Relaxed point defects in Mg2SiSe4 (Pnma)

Each is one defect in a periodic cell, named by the atoms that it adds and removes. Nearby atoms may have rearranged, and its site needn't be the most stable one. Unless it was free, the lattice is the bulk crystal's, which may come from another functional.

One Se vacancy (Mg24Se47Si12), relaxed in r2SCANh:
83
Lattice="0 7.8166 6.2442 0 -7.8166 12.4884 13.3836 0 6.2442" pbc="T T T"
Se 2.246 -0.111 1.536
Mg 2.947 1.961 3.147
Se 4.469 0.183 4.565
Se 0.856 1.953 4.683
Se 1.249 -1.942 4.756
Si 5.498 1.959 5.577
Mg 3.584 -1.983 6.192
Mg 9.803 1.949 6.265
Si 7.873 -1.979 6.872
Se 12.139 1.958 7.718
Se 2.246 -3.755 7.799
Se 5.775 -1.969 7.761
Se 2.245 -0.174 7.777
Se 8.919 -0.169 7.797
Se 5.447 1.959 7.82
Se 2.275 4.126 7.765
Se 8.918 4.075 7.802
Se 5.782 5.916 7.752
Si 1.204 -1.966 8.758
Si 1.218 5.895 8.755
Mg 3.097 1.962 9.298
Mg 6.672 3.897 9.336
Mg 10.277 -1.958 9.408
Mg 6.677 -0.011 9.361
Mg 6.661 -3.938 9.467
Mg 6.787 7.679 9.493
Si 12.158 1.953 9.964
Se 7.927 -1.943 10.845
Se 0.893 -5.868 10.862
Se 4.445 0.174 10.896
Se 11.123 0.166 10.936
Se 0.916 1.958 10.866
Se 7.586 1.951 10.946
Se 4.454 3.738 10.892
Se 11.125 3.739 10.938
Se 7.964 5.784 10.866
Se 4.468 -4.11 10.967
Se 1.228 -1.949 11.002
Si 5.497 1.949 11.879
Si 5.49 -5.867 12.283
Mg 3.611 -2.025 12.381
Mg 0 -3.914 12.457
Mg 0.026 0.006 12.491
Mg 13.36 -0.016 12.501
Mg 9.765 1.951 12.543
Mg 0.017 3.894 12.488
Mg 13.366 3.927 12.512
Si 7.871 -1.95 13.09
Se 2.235 -3.789 14.03
Se 5.785 -1.988 14.019
Se 2.27 -0.204 14.031
Se 12.143 1.959 13.96
Se 8.917 -3.743 14.057
Se 12.489 -1.968 14.083
Se 8.91 -0.164 14.069
Se 5.46 1.957 14.12
Se 8.923 4.066 14.091
Se 12.499 5.892 14.096
Si 1.208 -1.971 14.997
Mg 10.302 -1.937 15.631
Mg 3.174 1.938 15.644
Mg 6.786 -3.765 15.718
Mg 6.659 0.049 15.669
Si 12.19 -5.867 16.182
Si 12.2 1.958 16.206
Se 4.47 -4.089 17.046
Se 7.592 -5.858 17.133
Se 7.977 -1.889 17.112
Se 11.135 -4.084 17.159
Se 1.215 -1.973 17.245
Se 4.48 0.187 17.198
Se 11.165 0.167 17.174
Se 11.166 3.753 17.173
Se 7.553 1.955 17.269
Mg 3.589 -1.865 18.594
Mg -0.001 0.011 18.709
Mg 9.744 1.966 18.694
Si 7.886 -1.933 19.352
Se 12.128 1.946 20.184
Se 12.496 -1.967 20.319
Se 8.924 -0.151 20.326
Mg 10.311 -1.964 21.882
Se 11.139 0.165 23.409
